Relaxed crystal structures

PbHfO4 (P21212), relaxed in HSE06:
{"group": "P2_12_12", "cell": {"a": 5.287, "b": 4.981, "c": 5.847}, "sites": [["Pb", "2a", 0, 0, 0.9304], ["Hf", "2b", 0, 0.5, 0.4394], ["O", "4c", 0.3283, 0.2253, 0.843], ["O", "4c", 0.1819, 0.7725, 0.6408]]}

Pb2SnO6 (P42/mnm), relaxed in HSE06:
{"group": "P4_2/mnm", "cell": {"a": 4.9, "c": 9.905}, "sites": [["Sn", "2a", 0, 0, 0], ["Pb", "4e", 0, 0, 0.3336], ["O", "4f", 0.2995, 0.2995, 0], ["O", "8j", 0.3108, 0.3108, 0.3392]]}

Pb2SnO6 (Pnnm), relaxed in HSE06:
{"group": "Pnnm", "cell": {"a": 14.729, "b": 4.901, "c": 3.297}, "sites": [["Sn", "2a", 0, 0, 0], ["Pb", "4g", 0.3364, -0.0018, 0], ["O", "4g", 0.0983, 0.2967, 0], ["O", "4g", 0.439, 0.3136, 0], ["O", "4g", 0.2303, 0.6896, 0]]}

PbSnO4 (P21212), relaxed in HSE06:
{"group": "P2_12_12", "cell": {"a": 5.334, "b": 4.838, "c": 5.871}, "sites": [["Pb", "2a", 0, 0, 0.9159], ["Sn", "2b", 0, 0.5, 0.4204], ["O", "4c", 0.3339, 0.2239, 0.8476], ["O", "4c", 0.179, 0.7646, 0.6359]]}

Pb2HfO6 (Pnnm), relaxed in HSE06:
{"group": "Pnnm", "cell": {"a": 14.826, "b": 4.937, "c": 3.299}, "sites": [["Hf", "2a", 0, 0, 0], ["Pb", "4g", 0.3354, 0.0022, 0], ["O", "4g", 0.0991, 0.3013, 0], ["O", "4g", 0.4384, 0.3137, 0], ["O", "4g", 0.2309, 0.6935, 0]]}

Pb2ZrO6 (Pnnm), relaxed in HSE06:
{"group": "Pnnm", "cell": {"a": 14.836, "b": 4.943, "c": 3.308}, "sites": [["Zr", "2a", 0, 0, 0], ["Pb", "4g", 0.335, 0.0033, 0], ["O", "4g", 0.0995, 0.303, 0], ["O", "4g", 0.4382, 0.3136, 0], ["O", "4g", 0.2311, 0.6946, 0]]}

Pb3HfO8 (C2/m), relaxed in HSE06:
{"group": "C2/m", "cell": {"a": 9.839, "b": 6.684, "c": 4.926, "beta": 89.96}, "sites": [["Hf", "2a", 0, 0, 0], ["Pb", "2b", 0, 0.5, 0], ["Pb", "4f", 0.25, 0.25, 0.5], ["O", "4i", 0.1524, 0, 0.2993], ["O", "4i", 0.6501, 0, 0.309], ["O", "8j", 0.0957, 0.2415, 0.8093]]}

Pb2ZrO6 (Pbcn), relaxed in HSE06:
{"group": "Pbcn", "cell": {"a": 14.902, "b": 5.899, "c": 5.381}, "sites": [["Zr", "4c", 0, 0.1708, 0.25], ["Pb", "8d", 0.1658, 0.3238, 0.75], ["O", "8d", 0.0722, 0.1053, 0.5741], ["O", "8d", 0.4099, 0.1128, 0.5858], ["O", "8d", 0.7452, 0.0959, 0.5709]]}

Pb2ZrO6 (Cmmm), relaxed in HSE06:
{"group": "Cmmm", "cell": {"a": 6.978, "b": 20.963, "c": 3.313}, "sites": [["Zr", "2a", 0, 0, 0], ["Zr", "2c", 0.5, 0, 0.5], ["Pb", "4i", 0, 0.3338, 0], ["Pb", "4j", 0, 0.1651, 0.5], ["O", "4g", 0.3081, 0, 0], ["O", "8p", 0.3066, 0.3347, 0], ["O", "4j", 0, 0.0618, 0.5], ["O", "4j", 0, 0.2686, 0.5], ["O", "4j", 0, 0.3998, 0.5]]}
